Relaxed structures from a DFT study of Hf(MeCp)2Me(OMe) adsorbed on amorphous SiO2 with 2.1 OSiMe3 and 2.1 OH per nm²

They can include metastable forms and reference structures, such as a clean host or a free molecule. Learned potentials proposed many of the starting structures, and made any amorphous part.

A slab (C23H56HfO61Si32), relaxed in r2SCAN+rVV10 with the first 34 atoms held:
173
Lattice="12.0481 0 0 -0.1842 12.0409 0 0 0 38" pbc="T T F"
H 6.495 8.504 5
H 1.397 2.37 5.221
H 5.891 4.253 5.189
H 11.44 11.547 5.236
O 0.269 11.591 5.618
O 0.771 2.226 5.933
O 8.161 3.645 6.092
H 10.633 4.226 6.212
Si 6.606 3.958 6.436
Si 6.571 8.685 6.449
Si 0.771 0.764 6.654
O 7.192 10.182 6.744
H 2.94 4.14 6.884
Si 9.444 3.98 7.027
O 5.941 2.668 7.147
O 7.549 7.546 7.092
O 5.076 8.57 7.086
O 2.237 0.405 7.21
O 6.488 5.182 7.481
O 9.145 0.083 7.704
O 11.695 0.874 7.784
O 9.067 5.368 7.81
O 3.884 10.753 7.875
O 9.703 2.679 7.951
Si 7.654 6.183 7.968
Si 7.948 10.878 8
Si 3.326 0.06 8.346
Si 10.2 1.178 8.301
Si 4.285 9.267 8.312
O 8.806 9.659 8.647
O 2.967 8.441 8.835
O 6.863 11.426 9.101
O 5.329 9.28 9.562
O 2.308 11.819 9.685
Si 3.016 4.293 8.329
O 3.024 5.89 8.441
O 4.47 1.163 8.661
Si 5.363 2.513 8.661
O 4.383 3.742 8.992
O 1.806 3.597 9.159
O 7.34 6.407 9.545
Si 2.853 7.013 9.559
O 6.549 2.618 9.772
O 10.343 1.092 9.908
Si 9.201 9.48 10.218
O 1.406 6.766 10.251
O 10.671 10.04 10.524
O 11.744 3.25 10.575
O 4.138 7.015 10.563
Si 1.311 3.31 10.678
O 9.022 7.96 10.707
Si 7.099 11.471 10.711
O 9.051 3.164 10.785
Si 10.461 2.344 10.944
Si 4.967 8.386 10.899
Si 7.609 2.434 10.981
Si 7.676 7.088 10.97
Si 2.011 0.287 11.135
O 7.925 0.855 11.079
O 8.168 10.347 11.096
O 1.982 1.921 11.224
O 0.334 11.813 11.399
O 6.412 7.99 11.472
O 1.714 4.574 11.645
Si 1.18 6.119 11.728
O 5.848 11.267 11.72
Si 11.391 10.628 11.847
O 3.973 9.226 11.852
O 7.954 6.087 12.207
O 2.787 11.611 12.231
O 11.721 6.136 12.329
O 10.716 1.832 12.446
O 0.193 9.363 12.402
O 7.071 2.822 12.461
O 1.966 7.202 12.67
Si 3.374 10.268 12.93
O 10.353 11.293 12.919
Si 1.157 8.463 13.345
Si 5.955 11.269 13.369
Si 10.243 0.745 13.551
H 4.288 3.156 13.581
H 5.072 4.731 13.568
Si 7.291 1.915 13.808
Si 8.269 6.533 13.754
O 9.774 7.143 13.796
O 6.169 0.758 13.87
O 8.707 1.149 13.88
Si 11.258 6.536 13.858
O 2.283 9.499 13.865
H 7.264 9.491 13.882
O 4.559 10.677 13.934
O 7.214 10.469 13.95
H 1.727 0.037 14.169
C 4.541 4.02 14.205
O 7.281 7.74 14.203
O 0.193 7.735 14.418
H 3.598 4.477 14.517
H 7.808 4.445 14.71
O 8.246 5.307 14.782
O 11.401 5.258 14.808
H 4.137 8.087 14.813
O 11.032 0.898 14.937
H 4.826 6.466 14.971
H 6.746 7.723 15.047
H 1.981 1.482 15.13
O 7.025 2.904 15.06
C 1.732 0.42 15.188
H 11.191 9.944 15.193
C 4.522 7.355 15.526
Si 5.541 3.445 15.671
H 2.342 11.95 15.736
H 4.38 1.273 15.816
Si 0.067 0.161 15.957
H 8.306 9.067 16.013
H 1.431 3.477 16.116
C 11.494 10.404 16.135
H 7.598 11.679 16.095
H 3.712 7.072 16.209
O 5.637 7.878 16.223
H 3.139 9.47 16.256
H 10.236 2.916 16.369
Si 11.554 5.014 16.445
H 1.957 5.141 16.376
H 4.96 11.412 16.418
C 4.65 2.063 16.514
H 0.301 9.839 16.518
H 6.469 5.596 16.575
C 1.242 4.378 16.703
H 10.67 10.265 16.84
H 9.256 4.298 16.859
H 3.725 2.442 16.96
C 10.232 3.824 16.977
C 5.959 4.712 16.952
H 10.442 7.157 17.019
H 0.138 7.321 17.061
C 8.141 9.15 17.077
C 7.877 11.723 17.147
H 9.064 0.118 17.192
C 3.575 9.841 17.17
H 5.247 1.632 17.319
C 11.364 6.65 17.312
C 4.538 10.88 17.253
H 5.051 5.041 17.463
C 0.009 0.946 17.644
H 0.296 1.996 17.633
H 7.393 0.375 17.662
H 6.602 4.244 17.704
H 1.453 4.153 17.751
H 8.261 7.04 17.783
C 7.868 10.36 17.761
Hf 5.791 8.906 17.937
H 10.353 3.535 18.024
C 8.137 8.088 18.011
H 11.074 0.866 18.111
H 2.206 7.556 18.13
H 0.722 0.413 18.282
H 11.34 6.528 18.398
C 3.289 9.384 18.473
C 4.821 11.091 18.624
C 2.265 8.369 18.856
H 1.274 8.829 18.906
H 4.337 6.736 18.988
H 5.502 11.823 19.028
C 7.71 10.03 19.135
H 6.045 6.436 19.298
C 5.271 7.207 19.316
C 7.878 8.636 19.289
C 4.083 10.149 19.369
H 2.481 7.934 19.832
H 7.5 10.732 19.929
H 7.795 8.084 20.211
H 5.123 7.5 20.361
H 4.102 10.028 20.442

A slab (C23H56HfO61Si32), relaxed in r2SCAN+rVV10 with the first 34 atoms held:
173
Lattice="12.0481 0 0 -0.1842 12.0409 0 0 0 38" pbc="T T F"
H 6.495 8.504 5
H 1.397 2.37 5.221
H 5.891 4.253 5.189
H 11.44 11.547 5.236
O 0.269 11.591 5.618
O 0.771 2.226 5.933
O 8.161 3.645 6.092
H 10.633 4.226 6.212
Si 6.606 3.958 6.436
Si 6.571 8.685 6.449
Si 0.771 0.764 6.654
O 7.192 10.182 6.744
H 2.94 4.14 6.884
Si 9.444 3.98 7.027
O 5.941 2.668 7.147
O 7.549 7.546 7.092
O 5.076 8.57 7.086
O 2.237 0.405 7.21
O 6.488 5.182 7.481
O 9.145 0.083 7.704
O 11.695 0.874 7.784
O 9.067 5.368 7.81
O 3.884 10.753 7.875
O 9.703 2.679 7.951
Si 7.654 6.183 7.968
Si 7.948 10.878 8
Si 3.326 0.06 8.346
Si 10.2 1.178 8.301
Si 4.285 9.267 8.312
O 8.806 9.659 8.647
O 2.967 8.441 8.835
O 6.863 11.426 9.101
O 5.329 9.28 9.562
O 2.308 11.819 9.685
Si 3.013 4.299 8.33
O 3.01 5.895 8.454
O 4.47 1.165 8.66
Si 5.362 2.517 8.666
O 4.384 3.75 8.987
O 1.808 3.601 9.162
O 7.326 6.429 9.533
Si 2.846 7.019 9.573
O 6.528 2.617 9.804
O 10.331 1.093 9.907
Si 9.207 9.475 10.212
O 1.404 6.785 10.277
O 11.734 3.259 10.544
O 10.687 10.021 10.486
O 4.139 7.019 10.569
Si 1.3 3.319 10.677
O 9.01 7.966 10.72
Si 7.105 11.479 10.699
O 9.036 3.173 10.77
Si 10.45 2.362 10.921
Si 4.965 8.391 10.905
Si 7.602 2.439 11.006
Si 7.669 7.079 10.968
Si 2.015 0.295 11.14
O 7.923 0.857 11.087
O 8.19 10.365 11.101
O 1.977 1.93 11.221
O 0.324 11.836 11.371
O 6.412 7.991 11.492
O 1.676 4.583 11.653
Si 1.149 6.131 11.749
O 5.848 11.248 11.688
O 3.957 9.24 11.837
Si 11.408 10.627 11.8
O 7.96 6.026 12.146
O 11.685 6.171 12.337
O 2.765 11.62 12.267
O 10.71 1.856 12.423
O 0.232 9.388 12.359
O 7.116 2.794 12.515
O 1.935 7.195 12.712
O 10.316 11.277 12.838
Si 3.365 10.262 12.941
Si 5.959 11.218 13.33
Si 1.144 8.482 13.355
H 8.022 10.345 13.41
Si 10.297 0.736 13.505
Si 8.256 6.358 13.73
O 6.223 0.689 13.845
Si 7.337 1.849 13.838
O 9.704 7.099 13.811
O 7.16 10.241 13.833
O 8.754 1.061 13.896
Si 11.224 6.575 13.874
O 2.283 9.498 13.878
O 4.583 10.64 13.924
H 7.044 8.251 14.078
O 7.112 7.324 14.35
O 0.103 7.831 14.402
H 4.515 4.435 14.474
O 8.41 5.032 14.604
H 7.782 4.303 14.704
O 11.214 0.843 14.809
O 11.464 5.331 14.838
H 10.666 9.799 15.048
O 7.066 2.772 15.126
H 4.03 1.608 15.218
H 5.653 5.49 15.303
H 1.501 11.291 15.343
C 4.962 4.657 15.448
H 0.653 2.727 15.669
H 1.954 3.917 15.741
H 9.31 10.529 15.926
H 4.936 7.814 15.958
C 10.388 10.343 15.951
Si 5.769 3.13 16.143
H 4.157 5.005 16.102
C 4.54 1.738 16.174
Si 11.31 11.942 16.16
C 1.058 3.556 16.253
C 1.095 11.682 16.278
H 5.01 0.79 16.441
Si 11.853 4.926 16.401
H 8.419 8.466 16.388
H 4.356 10.386 16.428
H 1.799 0.574 16.504
H 6.923 10.873 16.581
H 9.799 3.586 16.713
H 1.452 6.763 16.782
H 10.584 9.677 16.795
H 3.781 1.966 16.928
H 6.855 6.379 16.885
C 4.549 8.219 16.882
C 4.25 9.577 17.134
H 1.34 10.958 17.059
H 1.362 3.174 17.231
C 10.289 4.4 17.253
H 9.591 5.24 17.291
C 0.543 6.401 17.269
H 11.881 7.23 17.307
C 8.217 8.052 17.363
H 9.774 1.019 17.54
C 10.84 0.801 17.649
C 7.389 6.949 17.627
C 6.854 10.896 17.675
H 11.362 1.744 17.818
C 6.52 3.375 17.821
H 7.33 4.107 17.801
H 6.134 11.679 17.941
C 4.26 7.493 18.065
H 7.831 11.208 18.059
H 6.931 2.429 18.185
H 4.381 6.429 18.205
H 10.476 4.07 18.278
H 0.8 6.141 18.3
H 3.33 11.792 18.398
H 10.961 0.185 18.545
H 5.772 3.713 18.543
C 3.779 9.706 18.463
C 8.718 8.526 18.607
Hf 6.207 8.943 18.616
H 9.364 9.38 18.748
C 7.352 6.758 19.035
C 3.785 8.409 19.033
C 3.38 10.985 19.129
H 6.809 5.986 19.561
C 8.214 7.709 19.638
H 2.397 10.895 19.599
H 4.089 11.282 19.905
H 3.495 8.162 20.045
O 6.153 9.594 20.438
C 8.518 7.831 21.093
H 9.466 7.34 21.33
H 8.594 8.876 21.394
H 7.741 7.361 21.698
H 4.508 9.647 21.684
C 5.588 9.85 21.678
H 5.733 10.901 21.954
H 6.052 9.232 22.456

A slab (C9H36O60Si32), relaxed in r2SCAN+rVV10 with the first 34 atoms held:
137
Lattice="12.0481 0 0 -0.1842 12.0409 0 0 0 31" pbc="T T F"
H 6.495 8.504 5
H 1.397 2.37 5.221
H 5.891 4.253 5.189
H 11.44 11.547 5.236
O 0.269 11.591 5.618
O 0.771 2.226 5.933
O 8.161 3.645 6.092
H 10.633 4.226 6.212
Si 6.606 3.958 6.436
Si 6.571 8.685 6.449
Si 0.771 0.764 6.654
O 7.192 10.182 6.744
H 2.94 4.14 6.884
Si 9.444 3.98 7.027
O 5.941 2.668 7.147
O 7.549 7.546 7.092
O 5.076 8.57 7.086
O 2.237 0.405 7.21
O 6.488 5.182 7.481
O 9.145 0.083 7.704
O 11.695 0.874 7.784
O 9.067 5.368 7.81
O 3.884 10.753 7.875
O 9.703 2.679 7.951
Si 7.654 6.183 7.968
Si 7.948 10.878 8
Si 3.326 0.06 8.346
Si 10.2 1.178 8.301
Si 4.285 9.267 8.312
O 8.806 9.659 8.647
O 2.967 8.441 8.835
O 6.863 11.426 9.101
O 5.329 9.28 9.562
O 2.308 11.819 9.685
Si 3.021 4.295 8.328
O 3.027 5.891 8.448
O 4.469 1.163 8.659
Si 5.363 2.511 8.66
O 4.388 3.745 8.992
O 1.813 3.592 9.152
O 7.324 6.419 9.537
Si 2.849 7.015 9.563
O 6.547 2.608 9.772
O 10.342 1.096 9.907
O 1.398 6.765 10.249
Si 9.203 9.476 10.216
O 11.742 3.266 10.547
O 10.676 10.023 10.52
O 4.132 7.023 10.572
Si 1.31 3.311 10.669
O 9.015 7.957 10.709
Si 7.102 11.469 10.711
O 9.045 3.171 10.767
Si 10.461 2.363 10.925
Si 4.959 8.396 10.905
Si 7.61 2.431 10.978
Si 7.663 7.093 10.96
Si 2.005 0.285 11.139
O 7.929 0.851 11.087
O 8.172 10.345 11.093
O 1.97 1.919 11.219
O 0.324 11.811 11.38
O 6.407 7.995 11.486
O 1.714 4.574 11.637
Si 1.171 6.115 11.726
O 5.853 11.252 11.717
O 3.962 9.245 11.844
Si 11.38 10.635 11.842
O 7.944 6.059 12.168
O 11.717 6.112 12.345
O 2.755 11.617 12.266
O 10.72 1.869 12.43
O 0.171 9.38 12.435
O 7.079 2.818 12.46
O 1.945 7.206 12.665
Si 3.364 10.267 12.945
O 10.32 11.323 12.878
H 4.512 3.95 13.432
Si 1.146 8.464 13.355
Si 5.962 11.242 13.368
Si 10.266 0.775 13.53
Si 8.291 6.398 13.722
Si 7.302 1.914 13.808
H 4.041 2.279 13.763
O 9.764 7.067 13.82
H 7.259 9.454 13.8
O 6.22 0.725 13.864
O 8.747 1.205 13.924
Si 11.271 6.505 13.88
O 2.285 9.481 13.873
O 7.215 10.414 13.937
O 4.559 10.68 13.933
C 4.176 3.264 14.214
O 7.212 7.537 14.22
O 0.176 7.731 14.425
H 3.195 3.609 14.552
H 7.717 4.375 14.747
O 8.338 5.124 14.679
O 11.445 5.239 14.838
H 1.62 11.787 14.804
O 11.151 0.901 14.861
O 6.928 2.901 15.041
H 10.925 9.789 15.043
H 7.148 7.634 15.174
Si 5.375 3.218 15.637
H 5.603 5.679 15.694
C 1.365 11.946 15.852
H 1.118 3.057 15.982
C 10.75 10.312 15.982
H 9.667 10.428 16.089
Si 11.566 11.981 16.079
H 1.988 0.859 16.155
H 9.969 2.988 16.327
H 4.865 0.921 16.378
H 1.959 4.567 16.355
C 5.494 4.891 16.443
H 1.847 11.156 16.432
Si 11.566 4.872 16.451
C 1.115 3.932 16.637
H 11.101 9.663 16.789
C 4.95 1.894 16.867
H 9.189 4.462 16.901
C 10.097 3.862 16.968
H 4.586 5.101 17.013
H 6.343 4.948 17.128
H 0.433 7.074 17.148
H 3.992 2.112 17.346
H 10.722 7.057 17.256
C 11.623 6.461 17.427
H 5.708 1.821 17.65
C 11.333 0.694 17.727
H 1.28 3.593 17.663
H 10.255 0.8 17.864
H 11.789 1.675 17.857
H 10.21 3.515 17.998
H 11.707 0.044 18.523
H 11.683 6.255 18.499

The free adsorbate (C14H20HfO), relaxed in r2SCAN+rVV10:
36
C14H20HfO
Hf 0.215 -0.257 0.096
C 2.35 0.779 1.073
C 2.291 1.227 -0.27
C 2.279 2.648 -0.728
C 2.402 0.082 -1.097
C 2.554 -1.057 -0.272
C 2.52 -0.625 1.071
H 2.289 1.408 1.949
H 1.892 2.74 -1.744
H 3.296 3.049 -0.73
H 1.682 3.286 -0.074
H 2.373 0.086 -2.177
H 2.621 -2.08 -0.61
H 2.59 -1.255 1.942
C -1.857 0.922 -0.771
C -2.282 0.269 0.406
C -3.284 -0.836 0.497
C -1.581 0.863 1.487
C -0.736 1.873 0.98
C -0.894 1.899 -0.429
H -2.186 0.689 -1.773
H -4.252 -0.516 0.103
H -3.431 -1.142 1.532
H -2.974 -1.717 -0.068
H -1.679 0.574 2.522
H -0.088 2.511 1.561
H -0.405 2.571 -1.116
C -0.114 -1.723 1.779
H -1.157 -2.053 1.814
H 0.501 -2.612 1.604
H 0.138 -1.348 2.776
C -1.04 -2.065 -2.296
O -0.245 -1.489 -1.317
H -1.972 -1.505 -2.449
H -1.306 -3.09 -2.017
H -0.509 -2.104 -3.255
